Relaxed surfaces of Ba4Zn5As4O3 (C2221)

Miller indices refer to the conventional cell with roughly a = 5.9 Å, b = 38.5 Å, c = 5.9 Å. A slab's termination, or an adsorbate's site, needn't be the most stable one. Unless it was free, the lattice is the bulk crystal's, which may come from another functional.

A (021) slab (32 As, 32 Ba, 24 O and 40 Zn atoms), relaxed in r2SCAN+rVV10 with the first 50 atoms held:
128
Lattice="11.759 0 0 -2.9398 20.2729 0 0 0 27.054" pbc="T T F"
Ba 0 13.105 11.608
Ba 5.88 13.105 11.608
Ba 0 2.743 11.676
Ba 5.88 2.743 11.676
Zn 1.471 6.262 12.147
Zn 7.35 6.262 12.147
Zn 2.94 11.416 12.12
Zn 8.819 11.416 12.12
Zn -1.471 16.592 12.086
Zn 1.469 16.569 12.095
Zn 4.408 16.592 12.086
Zn 7.348 16.569 12.095
Zn 4.411 6.238 12.152
Zn 10.29 6.238 12.152
Ba 0 9.726 12.632
Ba 5.88 9.726 12.632
Ba 0 20.087 12.564
Ba 5.88 20.087 12.564
As 2.94 8.099 13.125
As 8.819 8.099 13.125
As 2.94 18.438 13.064
As 8.819 18.438 13.064
O -1.616 11.8 13.387
O 4.263 11.8 13.387
O 4.409 1.705 13.527
O 10.289 1.705 13.527
O 1.324 11.883 13.667
O 7.203 11.883 13.667
As 0 15.584 13.929
As 5.88 15.584 13.929
As 0 5.245 13.99
As 5.88 5.245 13.99
Ba 2.94 13.958 14.422
Ba 8.819 13.958 14.422
Ba 2.94 3.596 14.49
Ba 8.819 3.596 14.49
Zn 0 12.268 14.934
Zn 5.88 12.268 14.934
Zn -1.469 17.421 14.907
Zn 1.471 17.446 14.902
Zn 4.411 17.421 14.907
Zn 7.351 17.446 14.902
Zn 1.469 7.091 14.968
Zn 4.409 7.114 14.959
Zn 7.348 7.091 14.968
Zn 10.288 7.114 14.959
Ba 0 0.667 15.378
Ba 5.88 0.667 15.378
Ba 2.94 10.578 15.446
Ba 8.819 10.578 15.446
As -0.066 3.764 8.169
O 1.648 10.353 8.21
O 7.536 10.374 8.202
As 0.044 14.044 8.169
As 5.924 13.989 8.165
As 5.771 3.598 8.283
Ba 2.952 12.417 8.536
Ba 8.857 12.422 8.524
Ba 2.7 2.274 8.791
Ba 8.757 1.919 9.097
Zn 0.247 10.716 9.302
Zn 6.13 10.756 9.286
Zn 4.621 15.527 9.429
Zn 7.229 15.538 9.405
Zn -1.263 15.58 9.435
Zn 1.35 15.568 9.428
Zn 4.544 5.242 9.48
Zn 7.136 5.17 9.477
Zn 10.404 5.236 9.493
Zn 1.25 5.28 9.469
Ba 2.925 8.866 9.68
Ba 8.786 8.875 9.677
Ba 3.125 19.098 9.882
Ba 8.919 19.482 9.909
As 5.891 7.228 10.237
O -1.334 10.937 10.237
O 4.545 10.931 10.233
As 0.065 17.596 10.183
As 5.931 17.553 10.16
As -0.026 7.259 10.27
O 10.29 0.834 10.558
O 1.816 0.953 10.62
O 7.084 0.763 10.725
O 1.594 11.024 10.942
O 7.471 11.03 10.943
As 2.965 14.729 11.106
As 8.844 14.744 11.098
As 8.795 4.442 11.183
As 2.912 4.473 11.157
As -0.025 19.241 15.871
As 5.852 19.21 15.897
As 5.904 8.941 15.954
As 0.026 8.953 15.95
O -1.348 12.658 16.112
O 4.533 12.656 16.111
O 1.203 2.648 16.33
O 7.696 2.458 16.433
O 4.41 2.575 16.496
O 1.606 12.744 16.822
O 7.484 12.755 16.816
As 2.914 16.428 16.783
As 8.83 16.451 16.818
As 2.993 6.13 16.893
As 8.883 6.089 16.872
Ba 5.979 4.2 17.145
Ba 0.186 4.588 17.171
Ba -0.022 14.808 17.379
Ba 5.853 14.818 17.373
Zn 4.293 8.144 17.65
Zn 7.554 8.105 17.619
Zn 10.166 8.117 17.626
Zn 1.684 8.154 17.625
Zn 4.192 18.404 17.586
Zn 7.484 18.44 17.574
Zn -1.684 18.511 17.576
Zn 1.586 18.451 17.561
Zn 3.19 12.937 17.764
Zn 9.066 12.958 17.756
Ba 2.877 1.492 17.957
Ba 8.582 1.137 18.262
Ba 0.017 11.259 18.522
Ba 5.913 11.268 18.526
O 4.597 13.323 18.845
As 8.71 20.083 18.771
As 8.86 9.644 18.882
As 2.988 9.689 18.893
O -1.293 13.316 18.851
As 2.876 19.921 18.885

A (170) slab (24 As, 24 Ba, 18 O and 30 Zn atoms), relaxed in r2SCAN+rVV10:
96
Lattice="5.8797 0 0 0 28.2823 0 0 0 27.7003" pbc="T T F"
O 0.538 9.512 7.957
Ba 1.277 11.692 8.007
As 4.469 3.673 8.235
As 4.529 27.819 8.198
Zn 3.204 1.635 8.608
Zn 5.795 1.65 8.598
Zn 1.303 8.026 8.705
Ba 3.979 20.381 8.811
As 4.316 12.95 9.033
As 4.337 17.049 9.234
Ba 4.672 24.584 9.215
Ba 1.482 4.747 9.337
O 5.469 22.127 9.283
O 2.811 7.21 9.41
Zn 5.642 15.036 9.499
Zn 3.016 15.052 9.503
Ba 4.421 9.176 9.67
O 5.822 7.027 9.767
Zn 4.335 5.838 10.098
As 1.619 25.623 10.31
Zn 0.101 27.716 10.286
Zn 3.081 27.724 10.288
As 1.57 1.514 10.455
Ba 1.25 18.087 10.775
O 2.701 20.201 10.879
As 1.473 10.699 11.11
Ba 1.36 22.41 11.125
Zn 5.786 12.669 11.228
Zn 2.94 12.714 11.269
As 1.395 14.811 11.332
O 3.194 5.146 11.513
Ba 4.545 2.733 11.644
O 0.298 4.868 11.817
Ba 1.533 7.216 11.907
As 4.424 23.556 12.391
Zn 0.116 25.661 12.444
Zn 2.974 25.683 12.47
As 4.511 27.674 12.467
Zn 1.663 3.962 12.659
Ba 4.278 16.06 12.722
O 5.76 18.149 12.892
Ba 4.291 20.305 12.988
As 4.445 8.632 13.1
Zn 0.015 10.649 13.243
Zn 2.929 10.629 13.233
As 4.397 12.781 13.33
O 2.917 3.105 13.712
Ba 1.602 0.656 13.802
Ba 4.542 5.286 13.898
O 5.857 2.837 13.988
As 1.457 21.442 14.37
Zn 2.955 23.574 14.457
Zn 5.869 23.595 14.468
As 1.505 25.592 14.6
Ba 1.351 13.919 14.712
O 2.82 16.074 14.808
Zn 4.603 1.98 15.041
Ba 1.339 18.164 14.979
As 1.571 6.55 15.234
Zn 0.034 8.54 15.231
Zn 3.056 8.563 15.256
As 1.484 10.667 15.309
Ba 4.472 27.008 15.793
O 3.238 1.073 15.883
Ba 1.605 3.208 16.056
O 0.254 0.795 16.188
As 4.335 19.413 16.369
Zn 0 21.509 16.431
Zn 2.847 21.555 16.472
Ba 4.3 11.814 16.575
As 4.413 23.525 16.591
O 5.641 14.023 16.821
Ba 4.19 16.137 16.925
As 4.51 4.428 17.245
Zn 0.141 6.5 17.412
Zn 3.041 6.508 17.414
As 4.558 8.601 17.391
Zn 1.395 0.104 17.602
O 2.882 27.196 17.934
Ba 1.481 25.048 18.03
Zn 0.076 19.171 18.197
Zn 2.702 19.188 18.202
O 5.75 27.014 18.29
Ba 4.422 1.194 18.364
O 2.529 12.096 18.417
Ba 1.733 9.64 18.485
As 1.397 17.175 18.467
As 1.376 21.274 18.667
Ba 1.039 13.842 18.889
Zn 4.243 26.198 18.996
Zn 0.264 4.306 19.092
Zn 2.855 4.291 19.102
As 1.529 2.268 19.465
As 1.589 6.405 19.502
Ba 4.217 22.532 19.694
O 3.478 24.711 19.743

A (021) slab (16 As, 16 Ba, 12 O and 20 Zn atoms), relaxed in r2SCAN+rVV10 with the first 25 atoms held:
64
Lattice="5.8795 0 0 -2.9398 20.2729 0 0 0 26.9143" pbc="T T F"
Ba 2.94 12.252 11.608
Ba 2.94 1.891 11.676
Zn 4.409 5.409 12.145
Zn 0 10.563 12.12
Zn -1.469 15.716 12.093
Zn 1.471 15.74 12.088
Zn 1.469 5.386 12.154
Ba 2.94 8.873 12.632
Ba 2.94 19.235 12.564
As 0 7.246 13.125
As 0 17.586 13.064
O -1.324 10.946 13.387
O 1.47 0.853 13.527
O 1.616 11.032 13.667
As 2.94 14.732 13.929
As 2.94 4.392 13.99
Ba 0 13.105 14.422
Ba 0 2.743 14.49
Zn 2.94 11.416 14.934
Zn -1.471 16.592 14.9
Zn 1.469 16.569 14.909
Zn 4.411 6.238 14.966
Zn 1.471 6.262 14.961
Ba 0 9.726 15.446
Ba 0 20.087 15.378
As 2.915 2.884 8.212
O 1.301 9.511 8.22
As 2.905 13.144 8.202
Ba -0.011 11.572 8.534
Ba -0.028 1.113 9.133
Zn 2.703 9.882 9.313
Zn 1.617 4.373 9.493
Zn 4.233 4.371 9.486
Zn -1.653 14.68 9.465
Zn 1.622 14.702 9.462
Ba 0.027 8.006 9.656
Ba 0.036 18.646 9.908
As 2.955 16.697 10.214
As 2.927 6.407 10.312
O 4.285 10.074 10.266
O -1.489 20.25 10.573
O 4.416 0.069 10.9
O 1.358 10.152 10.964
As -0.002 13.85 11.145
As -0.014 3.627 11.232
As 2.879 18.407 15.944
As 2.954 8.055 15.998
O -1.606 11.775 16.136
O 4.446 1.725 16.488
O 1.319 11.904 16.846
As 0.108 5.219 16.936
As -0.035 15.615 16.865
Ba 3.208 3.717 17.147
Ba 2.93 13.96 17.363
Zn -1.393 17.587 17.578
Zn 1.191 17.63 17.595
Zn 4.586 7.239 17.666
Zn 1.323 7.282 17.684
Zn -0.266 12.117 17.771
Ba 5.542 0.374 18.256
Ba 2.922 10.42 18.519
As -0.188 19.245 18.805
As -0.03 8.792 18.921
O -1.67 12.485 18.857

A (151) slab (24 As, 24 Ba, 18 O and 30 Zn atoms), relaxed in r2SCAN+rVV10 with the first 38 atoms held:
96
Lattice="8.315 0 0 2.0784 22.0102 0 0 0 26.7945" pbc="T T F"
Ba 1.039 10.675 11.565
Ba 5.196 10.674 11.565
O 3.324 19.841 11.759
Zn 5.196 19.84 11.758
O 7.068 19.84 11.759
Zn 9.354 19.84 11.758
Ba 3.118 6.995 11.952
Ba 7.275 6.995 11.952
Zn 3.118 3.166 12.257
Zn 7.275 3.165 12.26
O 1.039 8.344 12.674
O 5.196 8.344 12.675
Ba 3.117 17.302 12.757
Ba 7.275 17.302 12.757
As 1.039 4.495 12.971
As 5.196 4.495 12.971
Zn 3.116 13.523 13.091
Zn 7.276 13.523 13.091
As 3.118 0.884 13.395
As 7.275 0.884 13.395
O 9.354 18.955 13.408
As 5.196 14.822 13.787
As 9.354 14.822 13.787
O 5.196 18.76 13.773
Zn 1.041 2.206 14.103
Zn 5.195 2.206 14.103
As 3.118 11.212 14.211
As 7.275 11.212 14.211
Ba 3.117 20.415 14.425
Ba 7.275 20.415 14.425
Zn 5.196 12.52 14.91
Zn 9.354 12.518 14.913
Ba 1.039 8.711 15.23
Ba 5.196 8.712 15.23
O 2.911 17.877 15.424
Zn 5.196 17.876 15.423
O 7.482 17.877 15.423
Zn 9.354 17.877 15.423
O 7.719 21.856 8.144
O 2.971 21.958 8.138
Zn 7.39 0.303 8.184
Ba 3.158 8.904 8.323
Ba 7.228 8.891 8.321
Ba 9.345 12.707 8.275
Zn 2.683 0.531 8.533
Zn 3.082 5.097 8.788
Zn 7.276 5.096 8.839
O 1.03 10.378 8.783
Ba 7.304 19.573 8.991
As 5.17 6.289 9.075
As 1.031 6.393 9.127
Ba 3.137 19.51 9.08
O 5.197 9.794 9.171
As 3.084 2.778 9.584
As 7.306 2.789 9.64
Zn 3.153 15.555 9.676
Zn 7.235 15.56 9.679
O 5.203 21.028 9.688
As 9.352 16.729 9.766
As 5.193 16.832 9.936
O 9.415 20.709 10.14
Zn 5.22 4.02 10.421
Zn 1.018 4.056 10.429
As 3.15 13.204 10.506
As 7.232 13.208 10.508
Ba 5.208 0.461 10.726
Ba 0.953 0.444 10.983
Zn 9.351 14.515 11.282
Zn 5.191 14.557 11.269
Ba 3.176 5.006 15.74
Ba 7.227 5.003 15.739
O 5.205 6.356 15.725
Zn 7.275 1.29 15.948
Zn 3.113 1.282 15.951
O 1.039 6.458 16.437
Ba 3.089 15.298 16.463
Ba 7.304 15.298 16.462
As 1.037 2.512 16.697
As 5.195 2.51 16.695
Zn 3.109 11.654 16.792
Zn 7.284 11.654 16.793
O 5.196 17.049 17.124
As 5.196 20.912 17.203
As 9.353 20.929 17.202
Zn 1.045 0.19 17.428
Zn 5.189 0.189 17.428
As 9.354 12.948 17.45
O 9.354 16.982 17.422
As 5.197 12.924 17.453
As 3.124 9.347 17.969
As 7.27 9.347 17.97
Ba 3.067 18.462 17.962
Ba 7.325 18.46 17.962
Zn 1.039 10.601 18.206
Zn 5.197 10.567 18.247
Ba 1.039 7.097 18.676

A (010) slab (8 As, 8 Ba, 6 O and 10 Zn atoms), relaxed in r2SCAN+rVV10 with the first 20 atoms held:
32
Lattice="5.8795 0 0 0 5.8797 0 0 0 35.201" pbc="T T F"
As 2.94 1.47 12.683
As 0 4.41 12.683
Zn 4.411 0.001 14.167
Zn 1.469 2.939 14.167
Zn 4.409 2.941 14.191
Zn 1.471 5.879 14.191
As 0 1.47 15.666
As 2.94 4.41 15.666
Ba 2.94 1.47 17.365
Ba 0 4.41 17.365
O 4.556 0.146 19.13
Zn 0 1.47 19.131
O 1.324 2.794 19.13
O 4.263 3.086 19.132
Zn 2.94 4.41 19.131
O 1.616 5.733 19.132
Ba 2.94 1.47 20.896
Ba 0 4.41 20.896
As 0 1.47 22.596
As 2.94 4.41 22.596
Ba 0 4.41 7.947
O 1.229 3.181 9.428
O 4.65 5.639 9.428
Ba 0 1.47 10.895
Ba 2.94 4.41 10.895
Zn 1.505 2.975 24.085
Zn 4.372 2.978 24.086
Zn 1.508 5.842 24.086
Zn 4.374 5.844 24.085
As 2.94 1.47 25.585
As 0 4.41 25.585
Ba 0 1.47 26.799

A (130) slab (16 As, 16 Ba, 12 O and 20 Zn atoms), relaxed in r2SCAN+rVV10 with the first 28 atoms held:
64
Lattice="5.8797 0 0 0 21.312 0 0 0 26.6967" pbc="T T F"
Ba 4.41 2.61 11.306
Zn 2.939 6.137 11.293
Zn 5.879 6.159 11.305
Ba 4.41 9.657 11.28
O 0 0.608 12.01
As 1.47 4.178 12.018
Zn 1.47 11.264 12.01
As 1.47 18.35 12.002
Ba 4.41 12.872 12.741
Zn 0.001 16.369 12.717
Zn 2.941 16.392 12.725
Ba 4.41 19.919 12.715
O 2.794 10.716 13.215
As 4.41 6.893 13.252
As 1.47 14.419 13.444
O 5.733 10.596 13.482
Ba 1.47 1.393 13.982
Zn 0.001 4.92 13.971
Zn 2.941 4.943 13.98
Ba 1.47 8.44 13.956
As 4.41 2.962 14.695
Zn 4.41 10.048 14.687
As 4.41 17.134 14.678
O 2.94 20.704 14.687
Ba 1.47 11.655 15.417
Zn 2.939 15.153 15.391
Zn 5.879 15.175 15.404
Ba 1.47 18.702 15.391
As 4.461 9.19 7.738
Ba 1.5 10.755 8.328
O 0.189 12.833 8.276
Ba 1.727 3.856 8.723
Zn 3.164 7.501 8.789
Zn 5.779 7.511 8.761
As 4.339 19.476 9.211
As 4.511 5.393 9.264
Zn 4.665 12.336 9.311
O 2.531 1.95 9.67
Ba 1.454 14.131 9.931
Ba 1.338 21.093 9.963
O 3.079 11.996 10.205
Zn 3.073 17.758 10.213
Zn 5.683 17.789 10.233
As 1.504 8.093 10.544
As 4.414 15.655 10.714
O 0.124 11.793 10.89
O 3.064 9.519 15.807
As 1.474 5.657 15.983
As 4.444 13.219 16.152
Zn 2.743 3.523 16.464
Zn 0.133 3.554 16.483
O 0.139 9.316 16.492
Ba 4.278 0.219 16.734
Ba 4.394 7.181 16.766
O 5.471 19.362 17.027
Zn 1.725 8.976 17.386
As 1.571 15.919 17.433
As 1.399 1.836 17.486
Zn 0.224 13.811 17.907
Zn 2.839 13.801 17.935
Ba 4.667 17.456 17.974
O 3.129 8.479 18.421
Ba 4.439 10.557 18.369
As 1.521 12.122 18.958
